Relaxed structures from a DFT study of a free-standing (001) film of 6 cation layers cut from polar orthorhombic (Pca21) Hf0.5Zr0.5O2; polar axis c, Hf and Zr in alternate planes, with 1 × (O replaced by 2 Cl) on each face per 26 Å² cell, faces named by its polarization as cut

They can include metastable forms, forms that only their symmetry keeps from distorting, and reference structures, such as a clean host or a free molecule. Many lattices were held, and may come from another functional. Learned potentials proposed many of the starting structures, and made any amorphous part.

A film (4 Cl, 6 Hf, 22 O and 6 Zr atoms), relaxed in r2SCAN+rVV10:
38
Lattice="5.0381 0 0 -0.0016 5.2489 0 0 0 31.2" pbc="T T F"
Cl 2.711 4.037 7.005
Cl 4.828 1.499 7.513
O 0.384 4.18 8.637
Zr 3.792 3.326 9.017
Hf 0.992 0.605 9.499
O 2.436 1.963 10.152
O 2.602 4.647 10.212
O 4.962 2.119 10.552
O 0.057 4.877 11.009
Zr 1.414 3.379 11.59
Hf 3.565 0.804 11.669
O 2.898 2.498 12.672
O 2.154 5.083 12.722
O 4.647 0.794 13.407
O 0.4 3.383 13.389
Zr 3.964 2.498 14.465
Hf 1.058 5.101 14.452
O 2.474 1.132 15.363
O 2.529 3.774 15.361
O 0.011 1.258 15.873
O 4.993 3.9 15.867
Zr 1.447 2.534 16.768
Hf 3.576 5.179 16.778
O 2.931 1.655 17.837
O 2.119 4.247 17.825
O 4.654 5.176 18.518
O 0.393 2.519 18.562
Zr 3.94 1.648 19.64
Hf 1.046 4.223 19.567
O 2.553 0.179 20.256
O 2.463 2.919 20.663
O 0.081 0.376 21.007
O 4.971 3.058 21.077
Hf 3.528 4.419 21.739
Zr 1.321 1.674 22.177
O 2.947 0.841 22.616
Cl 2.318 3.511 23.702
Cl 0.243 0.966 24.195

A film (4 Cl, 6 Hf, 22 O and 6 Zr atoms), relaxed in r2SCAN+rVV10:
38
Lattice="5.0381 0 0 -0.0016 5.2489 0 0 0 31.2" pbc="T T F"
Cl 2.716 4.035 6.992
Cl 4.832 1.497 7.501
O 0.387 4.179 8.626
Zr 3.796 3.325 9.004
Hf 0.995 0.604 9.488
O 2.44 1.964 10.137
O 2.605 4.647 10.199
O 4.967 2.118 10.541
O 0.058 4.874 10.997
Zr 1.417 3.38 11.578
Hf 3.569 0.806 11.655
O 2.914 2.51 12.653
O 2.148 5.095 12.705
O 4.641 0.787 13.399
O 0.415 3.376 13.382
Hf 1.062 5.104 14.44
Zr 3.968 2.501 14.452
O 2.534 3.777 15.346
O 2.479 1.135 15.351
O 0.016 1.263 15.859
O 4.997 3.904 15.855
Zr 1.451 2.539 16.754
Hf 3.582 5.185 16.766
O 2.933 1.66 17.825
O 2.128 4.248 17.809
O 4.672 5.196 18.499
O 0.393 2.534 18.55
Zr 3.94 1.659 19.627
Hf 1.052 4.235 19.55
O 2.582 0.166 20.211
O 2.452 2.923 20.664
O 0.091 0.394 21.004
O 4.963 3.077 21.069
Hf 3.519 4.436 21.719
Zr 1.285 1.716 22.197
O 2.914 0.861 22.579
Cl 2.32 3.54 23.705
Cl 0.206 0.995 24.208

A film (4 Cl, 6 Hf, 22 O and 6 Zr atoms), relaxed in r2SCAN+rVV10:
38
Lattice="5.0381 0 0 -0.0016 5.2489 0 0 0 31.1" pbc="T T F"
Cl 2.365 1.452 6.976
Cl 0.309 4.099 7.38
O 4.681 1.525 8.558
Hf 1.26 0.607 8.927
Zr 4.007 3.176 9.334
O 2.36 1.934 10.114
O 2.564 4.546 10.052
O 0.043 4.768 10.415
O 4.841 2.289 10.943
Hf 3.581 0.712 11.488
Zr 1.421 3.375 11.572
O 2.783 2.332 12.637
O 2.171 5.019 12.612
O 4.669 0.736 13.23
O 0.328 3.406 13.318
Zr 3.929 2.422 14.34
Hf 1.03 5.07 14.367
O 2.461 1.067 15.263
O 2.51 3.726 15.259
O 0.001 1.201 15.74
O 4.977 3.856 15.788
Zr 1.428 2.503 16.662
Hf 3.552 5.115 16.677
O 3.01 1.677 17.635
O 2.078 4.233 17.752
O 0.425 2.475 18.464
O 4.583 5.082 18.469
Zr 3.918 1.589 19.464
Hf 1.026 4.169 19.53
O 2.164 0.558 19.957
O 2.592 2.961 20.592
O 4.798 0.255 20.986
O 0.018 2.861 21
Zr 1.452 1.433 21.644
Hf 3.773 4.1 22.149
O 2.109 4.994 22.366
Cl 2.768 2.314 23.638
Cl 4.854 4.869 24.124

A film (4 Cl, 6 Hf, 22 O and 6 Zr atoms), relaxed in r2SCAN+rVV10:
38
Lattice="5.0381 0 0 -0.0016 5.2489 0 0 0 30.8" pbc="T T F"
Cl 2.736 4.054 7.015
Cl 4.836 1.513 7.52
O 0.406 4.193 8.633
Zr 3.815 3.346 9.03
Hf 1.005 0.618 9.498
O 2.449 1.978 10.153
O 2.609 4.662 10.216
O 4.977 2.128 10.558
O 0.057 4.881 11
Zr 1.423 3.392 11.592
Hf 3.573 0.818 11.667
O 2.916 2.52 12.668
O 2.153 5.106 12.719
O 4.648 0.801 13.41
O 0.415 3.389 13.392
Zr 3.971 2.51 14.466
Hf 1.064 5.115 14.452
O 2.478 1.149 15.356
O 2.536 3.79 15.368
O 0.017 1.268 15.876
O 5.001 3.909 15.864
Zr 1.451 2.55 16.77
Hf 3.58 5.185 16.774
O 2.942 1.664 17.823
O 2.126 4.266 17.845
O 4.639 5.153 18.512
O 0.423 2.52 18.57
Zr 3.948 1.665 19.616
Hf 1.057 4.237 19.591
O 2.489 0.269 20.404
O 2.543 2.953 20.661
O 0.032 0.4 20.909
O 0.006 3.056 21.084
Hf 3.631 4.416 21.884
Zr 1.431 1.562 21.99
O 2.914 0.74 22.772
Cl 2.503 3.245 23.741
Cl 0.269 0.142 23.785
